Relaxed structures from a DFT study of the aqueous cleavage of the Ge-H bond of Ge(GeH3)2(SiH3)-H (a cluster model of SiGe) by HF2⁻; 3 further explicit waters

They can include metastable forms and fragments. Learned potentials proposed many of the starting structures.

The reactants' complex (2 F, 3 Ge, 17 H, 3 O and 1 Si atoms, charge -1, singlet), relaxed in B3LYP-D4 in a continuum of water:
26
pbc="F F F"
Si 0.618 2.101 2.784
Ge 0.633 0.797 0.783
Ge 2.516 -0.752 0.799
Ge 0.805 2.251 -1.168
H -0.685 -0.001 0.699
F -3.571 -0.875 -0.107
F -2.467 -2.423 1.159
O -2.206 0.087 -2.151
O 0.083 -1.427 -2.273
O -0.227 -3.258 -0.169
H 1.89 2.861 2.9
H 0.482 1.236 3.987
H -0.507 3.074 2.783
H 2.345 -1.846 1.873
H 2.68 -1.434 -0.575
H 3.818 0.02 1.106
H 1.329 1.468 -2.391
H -0.571 2.85 -1.537
H 1.778 3.416 -0.89
H -3.007 -1.663 0.547
H -2 1.012 -1.946
H -2.716 -0.242 -1.368
H -0.713 -0.839 -2.229
H 0.827 -0.855 -2.031
H -0.108 -2.609 -0.898
H -1.023 -2.948 0.313

The products' complex (2 F, 3 Ge, 17 H, 3 O and 1 Si atoms, charge -1, singlet), relaxed in B3LYP-D4 in a continuum of water:
26
pbc="F F F"
Si 2.816 0.327 0.109
Ge 0.82 0.35 -1.195
Ge -0.694 -1.561 -1.117
Ge -0.193 2.498 -1.753
H 2.962 -2.726 -1.539
F 0.011 0.794 0.936
F 1.583 -0.012 -2.905
O -0.2 -1.202 2.601
O -2.464 1.583 1.113
O -2.991 -0.739 2.617
H 2.742 -0.728 1.151
H 3.005 1.642 0.777
H 4.015 0.064 -0.734
H -2.108 -1.114 -0.695
H -0.787 -2.228 -2.507
H -0.204 -2.625 -0.112
H -1.732 2.381 -1.782
H 0.185 3.575 -0.715
H 0.275 2.978 -3.146
H 2.346 -2.829 -1.104
H -0.017 -2.001 2.083
H -2.047 -1.006 2.676
H -2.795 1.642 0.204
H -1.509 1.316 1.013
H -0.068 -0.454 1.956
H -2.95 0.075 2.067
